Relaxed crystal structures

LiCaN (P-62m), relaxed in r2SCAN:
{"group": "P-62m", "cell": {"a": 6.036, "c": 3.482}, "sites": [["Ca", "3g", 0.5826, 0, 0.5], ["Li", "3f", 0.2314, 0, 0], ["N", "2c", "1/3", "2/3", 0], ["N", "1b", 0, 0, 0.5]]}

LiCaN (F-43m), relaxed in r2SCAN:
{"group": "F-43m", "cell": {"a": 5.512}, "sites": [["Ca", "4a", 0, 0, 0], ["Li", "4b", 0.5, 0.5, 0.5], ["N", "4c", 0.25, 0.25, 0.25]]}

LiCaN (P63/mmc), relaxed in r2SCAN:
{"group": "P6_3/mmc", "cell": {"a": 3.561, "c": 6.637}, "sites": [["Ca", "2a", 0, 0, 0], ["Li", "2d", "1/3", "2/3", 0.75], ["N", "2c", "1/3", "2/3", 0.25]]}
